Relaxed crystal structures

NaMnTiTe4 (Pm), relaxed in r2SCAN:
{"group": "Pm", "cell": {"a": 6.824, "b": 3.949, "c": 8.213, "beta": 106.34}, "sites": [["Na", "1a", 0, 0, 0], ["Mn", "1a", 0.1561, 0, 0.4976], ["Ti", "1b", 0.6595, 0.5, 0.4952], ["Te", "1a", 0.5622, 0, 0.6996], ["Te", "1a", 0.7534, 0, 0.2893], ["Te", "1b", 0.0574, 0.5, 0.7024], ["Te", "1b", 0.2606, 0.5, 0.2929]]}

NaMnTe2 (Pc), relaxed in r2SCAN:
{"group": "Pc", "cell": {"a": 8.088, "b": 4.355, "c": 7.013, "beta": 91.53}, "sites": [["Na", "2a", 0, 0.2232, 0], ["Mn", "2a", 0.4199, 0.2376, 0.3285], ["Te", "2a", 0.2683, 0.258, 0.6683], ["Te", "2a", 0.743, 0.2902, 0.3358]]}

MnPdTe (F-43m), relaxed in r2SCAN:
{"group": "F-43m", "cell": {"a": 6.317}, "sites": [["Mn", "4a", 0, 0, 0], ["Te", "4b", 0.5, 0.5, 0.5], ["Pd", "4c", 0.25, 0.25, 0.25]]}

MnIrTe (F-43m), relaxed in r2SCAN:
{"group": "F-43m", "cell": {"a": 6.158}, "sites": [["Mn", "4a", 0, 0, 0], ["Te", "4b", 0.5, 0.5, 0.5], ["Ir", "4c", 0.25, 0.25, 0.25]]}

Mn3PdRh2Te3 (Imm2), relaxed in r2SCAN:
{"group": "Imm2", "cell": {"a": 4.372, "b": 13.154, "c": 6.201}, "sites": [["Pd", "2a", 0, 0, 0], ["Rh", "4d", 0, 0.3327, 0.0053], ["Mn", "2b", 0, 0.5, 0.2482], ["Mn", "4d", 0, 0.168, 0.2555], ["Te", "2b", 0, 0.5, 0.7618], ["Te", "4d", 0, 0.1697, 0.75]]}

Mn4Rh3Te4 (P-43m), relaxed in r2SCAN:
{"group": "P-43m", "cell": {"a": 6.08}, "sites": [["Rh", "3c", 0, 0.5, 0.5], ["Mn", "4e", 0.2406, 0.2406, 0.2406], ["Te", "4e", 0.7556, 0.7556, 0.7556]]}

Mn5Rh4Te5 (I-4), relaxed in r2SCAN:
{"group": "I-4", "cell": {"a": 9.616, "c": 6.099}, "sites": [["Rh", "8g", 0.2025, 0.4, -0.0063], ["Mn", "2c", 0, 0.5, 0.25], ["Mn", "8g", 0.192, 0.9032, 0.2397], ["Te", "2d", 0, 0.5, 0.75], ["Te", "8g", 0.1968, 0.9045, 0.7595]]}

MnFeRh2Te2 (P-4m2), relaxed in r2SCAN:
{"group": "P-4m2", "cell": {"a": 4.337, "c": 6.13}, "sites": [["Fe", "1a", 0, 0, 0], ["Mn", "1c", 0.5, 0.5, 0.5], ["Te", "1b", 0.5, 0.5, 0], ["Te", "1d", 0, 0, 0.5], ["Rh", "2g", 0, 0.5, 0.2351]]}

TlMnTe2 (I-4m2), relaxed in r2SCAN:
{"group": "I-4m2", "cell": {"a": 4.093, "c": 15.406}, "sites": [["Tl", "2a", 0, 0, 0], ["Mn", "2c", 0, 0.5, 0.25], ["Te", "4e", 0, 0, 0.3609]]}

TlMnTe2 (R-3m), relaxed in r2SCAN:
{"group": "R-3m", "cell": {"a": 4.164, "c": 23.235}, "sites": [["Mn", "3a", 0, 0, 0], ["Tl", "3b", 0, 0, 0.5], ["Te", "6c", 0, 0, 0.2679]]}

TlMnTe2 (P-3m1), relaxed in r2SCAN:
{"group": "P-3m1", "cell": {"a": 4.13, "c": 7.97}, "sites": [["Mn", "1a", 0, 0, 0], ["Tl", "1b", 0, 0, 0.5], ["Te", "2d", "1/3", "2/3", 0.1924]]}

TlMnTe2 (C2/m), relaxed in r2SCAN:
{"group": "C2/m", "cell": {"a": 14.343, "b": 6.115, "c": 6.121, "beta": 95.67}, "sites": [["Mn", "4g", 0, 0.2478, 0], ["Te", "4i", -0.0706, 0, 0.3223], ["Te", "4i", 0.6398, 0, 0.1773], ["Tl", "4i", 0.7375, 0, 0.7153]]}

TlMnTe2 (R3m), relaxed in r2SCAN:
{"group": "R3m", "cell": {"a": 4.104, "c": 24.062}, "sites": [["Mn", "3a", 0, 0, 0], ["Tl", "3a", 0, 0, 0.167], ["Te", "3a", 0, 0, 0.398], ["Te", "3a", 0, 0, 0.6034]]}
